Relaxed structures from a DFT study of gaseous AlCl2(OMe); name: dichloro(methoxo)aluminium

They can include metastable forms and fragments. An ion may have rearranged or come apart. Learned potentials proposed many of the starting structures.

The cation of AlCl2(OMe) (1 Al, 1 C, 2 Cl, 3 H and 1 O atoms, charge +1, doublet), relaxed in ωB97X-D3(BJ):
8
pbc="F F F"
Al 0.59 1.48 0.642
Cl 0.088 2.954 -0.651
Cl 1.82 1.058 2.193
C -0.445 -1.129 -0.485
O -0.429 0.001 0.272
H -0.666 -1.977 0.2
H 0.437 -1.281 -1.105
H -1.395 -1.107 -1.067

The anion of AlCl2(OMe) (1 Al, 1 C, 2 Cl, 3 H and 1 O atoms, charge -1, doublet), relaxed in ωB97X-D3(BJ):
8
pbc="F F F"
Al 1.374 0.931 0.423
Cl 0.199 2.72 -0.142
Cl 0.863 0.521 2.538
C -0.526 -0.843 -0.561
O 0.802 -0.412 -0.535
H -0.873 -1.166 0.432
H -0.629 -1.698 -1.246
H -1.209 -0.052 -0.908
